Relaxed structures: CaMoO4

In CaMoO4, one Ca atom in 4 (site 1 of 2) was replaced by Na, Lu or Bi. All runs used one cell of 24 atoms, in which the atoms and the lattice relaxed.

CaMoO4 (C2/m), relaxed in PBEsol (our DFT code):
{"group": "C2/m", "cell": {"a": 10.959, "b": 10.039, "c": 7.442, "beta": 103.61}, "sites": [["Ca", "4g", 0, 0.1878, 0], ["Ca", "4i", 0.2112, 0, 0.367], ["Mo", "4h", 0, 0.2502, 0.5], ["Mo", "4i", 0.2315, 0.5, 0.0959], ["O", "4i", 0.1448, 0, 0.0328], ["O", "4i", 0.2021, 0, 0.6659], ["O", "8j", 0.0446, 0.1552, 0.321], ["O", "8j", 0.1276, 0.3499, 0.6034], ["O", "8j", 0.1412, 0.3564, 0.0382]]}

CaMoO4 (C2/m), relaxed in OFR2 (VASP):
{"group": "C2/m", "cell": {"a": 10.965, "b": 10.019, "c": 7.443, "beta": 103.99}, "sites": [["Ca", "4g", 0, 0.1873, 0], ["Ca", "4i", 0.2112, 0, 0.3667], ["Mo", "4h", 0, 0.2494, 0.5], ["Mo", "4i", 0.2325, 0.5, 0.096], ["O", "4i", 0.1442, 0, 0.0334], ["O", "4i", 0.1994, 0, 0.6647], ["O", "8j", 0.0444, 0.1543, 0.3204], ["O", "8j", 0.1284, 0.3493, 0.6053], ["O", "8j", 0.1418, 0.3555, 0.0381]]}

CaMoO4 (C2/m), relaxed in r2SCAN (VASP):
{"group": "C2/m", "cell": {"a": 11.021, "b": 10.079, "c": 7.483, "beta": 103.64}, "sites": [["Ca", "4g", 0, 0.1877, 0], ["Ca", "4i", 0.2116, 0, 0.3662], ["Mo", "4h", 0, 0.2499, 0.5], ["Mo", "4i", 0.2318, 0.5, 0.0969], ["O", "4i", 0.1453, 0, 0.0317], ["O", "4i", 0.2018, 0, 0.666], ["O", "8j", 0.0445, 0.1552, 0.3219], ["O", "8j", 0.1272, 0.349, 0.6037], ["O", "8j", 0.1419, 0.3566, 0.0395]]}

Na substituting for Ca (site 1 of 2) in CaMoO4 (C2/m), 1 in 4, spin-polarized, relaxed in PBEsol (our DFT code):
24
Lattice="5.3555 -5.1671 0.0248 5.3555 5.1671 0.0248 -1.7677 0 7.2357" pbc="T T T"
Na 5.355 -3.338 0.025
Ca 5.355 3.334 0.025
O 6.542 -1.385 0.294
O 1.617 -0.12 0.285
O 6.689 1.489 0.284
Mo 7.542 -0.002 0.691
O 5.281 -3.57 2.415
O 7.874 -0.045 2.402
O 5.266 3.57 2.359
Ca 1.605 0.018 2.681
O 3.259 -1.555 2.865
O 3.266 1.587 2.887
Mo 4.472 -2.566 3.643
Mo 4.472 2.598 3.643
O 5.684 -1.555 4.42
O 5.677 1.587 4.398
Ca 7.338 0.018 4.604
O 3.663 -3.57 4.87
O 1.069 -0.045 4.884
O 3.677 3.57 4.926
Mo 1.401 -0.002 6.595
O 2.401 -1.385 6.991
O 7.326 -0.12 7
O 2.254 1.489 7.001

Na substituting for Ca (site 1 of 2) in CaMoO4 (C2/m), 1 in 4, spin-polarized, relaxed in HSE06 (our DFT code):
24
Lattice="5.3302 -5.2355 0.0225 5.3302 5.2355 0.0225 -1.7625 0 7.268" pbc="T T T"
Na 5.33 -3.373 0.023
Ca 5.33 3.378 0.023
O 6.377 -1.298 0.14
O 1.656 -0.145 0.294
O 6.742 1.565 0.273
Mo 7.455 0.034 0.631
O 7.737 -0.082 2.325
O 5.243 -3.622 2.437
O 5.227 3.577 2.387
Ca 1.592 -0.005 2.734
O 3.24 -1.61 2.899
O 3.252 1.594 2.91
Mo 4.449 -2.611 3.657
Mo 4.449 2.595 3.657
O 5.658 -1.61 4.414
O 5.646 1.594 4.403
Ca 7.306 -0.005 4.579
O 3.655 -3.622 4.876
O 3.671 3.577 4.926
O 1.161 -0.082 4.988
Mo 1.443 0.034 6.683
O 7.242 -0.145 7.019
O 2.155 1.565 7.04
O 2.52 -1.298 7.173

Lu substituting for Ca (site 1 of 2) in CaMoO4 (C2/m), 1 in 4, spin-polarized, relaxed in PBEsol (our DFT code):
24
Lattice="5.4879 -4.9186 -0.0298 5.4879 4.9186 -0.0298 -1.8805 0 7.1918" pbc="T T T"
Lu 5.488 -3.074 -0.03
Ca 5.488 3.076 -0.03
O 6.984 -1.531 0.175
O 1.499 0.084 0.22
O 6.94 1.388 0.26
Mo 7.857 -0.043 0.632
O 5.357 -3.333 2.154
O 5.367 3.439 2.259
O 8.157 -0.066 2.359
Ca 1.626 0.035 2.642
O 3.279 -1.508 2.842
O 3.341 1.509 2.806
Mo 4.548 -2.467 3.566
Mo 4.548 2.514 3.566
O 5.816 -1.508 4.291
O 5.755 1.509 4.327
Ca 7.47 0.035 4.49
O 0.938 -0.066 4.773
O 3.729 3.439 4.873
O 3.738 -3.333 4.979
Mo 1.238 -0.043 6.5
O 7.596 0.084 6.912
O 2.155 1.388 6.872
O 2.112 -1.531 6.957

Lu substituting for Ca (site 1 of 2) in CaMoO4 (C2/m), 1 in 4, spin-polarized, relaxed in r2SCAN (VASP):
24
Lattice="5.5324 -4.9259 -0.0555 5.5324 4.9259 -0.0555 -1.9291 0 7.2389" pbc="T T T"
Lu 5.532 -3.048 -0.056
Ca 5.532 3.09 -0.056
O 7.063 -1.501 0.1
O 1.511 0.084 0.208
O 7.006 1.389 0.226
Mo 7.938 -0.033 0.578
O 5.419 -3.295 2.109
O 8.232 -0.098 2.294
O 5.384 3.433 2.253
Ca 1.61 0.04 2.671
O 3.226 -1.571 2.809
O 3.364 1.503 2.797
Mo 4.568 -2.452 3.564
Mo 4.568 2.508 3.564
O 5.91 -1.571 4.319
O 5.772 1.503 4.331
Ca 7.525 0.04 4.457
O 0.903 -0.098 4.833
O 3.752 3.433 4.875
O 3.717 -3.295 5.018
Mo 1.198 -0.033 6.55
O 7.625 0.084 6.92
O 2.13 1.389 6.902
O 2.073 -1.501 7.028

Lu substituting for Ca (site 1 of 2) in CaMoO4 (C2/m), 1 in 4, spin-polarized, relaxed in HSE06 (our DFT code):
24
Lattice="5.5155 -4.9515 -0.0155 5.5155 4.9515 -0.0155 -1.8709 0 7.2355" pbc="T T T"
Lu 5.515 -3.053 -0.015
Ca 5.515 3.106 -0.015
O 7.031 -1.47 0.121
O 1.525 0.081 0.213
O 6.98 1.387 0.24
Mo 7.89 -0.024 0.61
O 5.417 -3.297 2.144
O 8.145 -0.096 2.306
O 5.372 3.42 2.309
Ca 1.603 0.041 2.702
O 3.209 -1.584 2.861
O 3.379 1.486 2.855
Mo 4.58 -2.417 3.602
Mo 4.58 2.477 3.602
O 5.951 -1.584 4.344
O 5.781 1.486 4.35
Ca 7.557 0.041 4.503
O 1.015 -0.096 4.899
O 3.788 3.42 4.895
O 3.743 -3.297 5.061
Mo 1.27 -0.024 6.595
O 7.636 0.081 6.992
O 2.18 1.387 6.964
O 2.129 -1.47 7.084

Bi substituting for Ca (site 1 of 2) in CaMoO4 (C2/m), 1 in 4, spin-polarized, relaxed in PBEsol (our DFT code):
24
Lattice="5.2723 -5.2342 0.221 5.2723 5.2342 0.221 -1.479 0 7.2269" pbc="T T T"
Bi 5.272 -2.963 0.221
Ca 5.272 3.246 0.221
O 1.656 -0.321 0.282
O 6.778 1.585 0.619
O 6.292 -1.206 1.178
Mo 7.484 0.107 1.22
O 5.409 -3.669 2.558
O 5.327 3.512 2.583
Ca 1.756 -0.112 2.654
O 8.002 0.29 2.881
O 3.401 -1.709 2.99
O 3.351 1.5 3.032
Mo 4.533 -2.735 3.834
Mo 4.533 2.503 3.834
O 5.714 1.5 4.637
O 5.665 -1.709 4.679
O 1.064 0.29 4.787
Ca 7.309 -0.112 5.014
O 3.656 -3.669 5.111
O 3.738 3.512 5.086
Mo 1.582 0.107 6.448
O 2.774 -1.206 6.491
O 2.287 1.585 7.05
O 7.409 -0.321 7.387

Bi substituting for Ca (site 1 of 2) in CaMoO4 (C2/m), 1 in 4, spin-polarized, relaxed in OFR2 (VASP):
24
Lattice="5.2361 -5.247 0.2316 5.2361 5.247 0.2316 -1.4532 0 7.201" pbc="T T T"
Bi 5.236 -2.931 0.232
Ca 5.236 3.263 0.232
O 1.696 -0.371 0.267
O 6.733 1.599 0.641
O 6.154 -1.163 1.29
Mo 7.4 0.11 1.269
O 5.387 -3.712 2.539
Ca 1.782 -0.122 2.627
O 5.31 3.538 2.584
O 7.965 0.323 2.917
O 3.373 -1.755 2.989
O 3.337 1.519 3.006
Mo 4.51 -2.788 3.832
Mo 4.51 2.524 3.832
O 5.646 -1.755 4.675
O 1.054 0.323 4.747
O 5.682 1.519 4.658
Ca 7.237 -0.122 5.037
O 3.632 -3.712 5.125
O 3.709 3.538 5.08
O 2.865 -1.163 6.374
Mo 1.619 0.11 6.395
O 2.286 1.599 7.023
O 7.323 -0.371 7.397

Bi substituting for Ca (site 1 of 2) in CaMoO4 (C2/m), 1 in 4, spin-polarized, relaxed in r2SCAN (VASP):
24
Lattice="5.2583 -5.2888 0.249 5.2583 5.2888 0.249 -1.438 0 7.2578" pbc="T T T"
Bi 5.258 -2.945 0.249
Ca 5.258 3.27 0.249
O 1.722 -0.39 0.264
O 6.754 1.58 0.685
O 6.172 -1.184 1.309
Mo 7.418 0.088 1.302
O 5.406 -3.708 2.601
Ca 1.788 -0.101 2.647
O 5.335 3.564 2.628
O 7.975 0.285 2.947
O 3.397 -1.74 3.037
O 3.366 1.548 3.058
Mo 4.539 -2.764 3.878
Mo 4.539 2.553 3.878
O 5.682 -1.74 4.718
O 5.713 1.548 4.698
O 1.103 0.285 4.808
Ca 7.291 -0.101 5.109
O 3.743 3.564 5.128
O 3.672 -3.708 5.155
O 2.906 -1.184 6.447
Mo 1.66 0.088 6.454
O 2.324 1.58 7.071
O 7.357 -0.39 7.491

Bi substituting for Ca (site 1 of 2) in CaMoO4 (C2/m), 1 in 4, spin-polarized, relaxed in HSE06 (our DFT code):
24
Lattice="5.2787 -5.2985 0.2601 5.2787 5.2985 0.2601 -1.4293 0 7.2764" pbc="T T T"
Bi 5.279 -2.939 0.26
O 1.731 -0.384 0.291
Ca 5.279 3.26 0.26
O 6.774 1.552 0.695
O 6.229 -1.203 1.262
Mo 7.45 0.072 1.282
O 5.43 -3.667 2.661
Ca 1.775 -0.087 2.691
O 5.35 3.55 2.657
O 7.979 0.238 2.919
O 3.431 -1.697 3.059
O 3.392 1.548 3.1
Mo 4.564 -2.705 3.898
Mo 4.564 2.543 3.898
O 5.697 -1.697 4.737
O 5.736 1.548 4.697
O 1.149 0.238 4.877
O 3.698 -3.667 5.135
Ca 7.353 -0.087 5.106
O 3.778 3.55 5.14
O 2.899 -1.203 6.534
Mo 1.679 0.072 6.514
O 2.354 1.552 7.102
O 7.397 -0.384 7.505
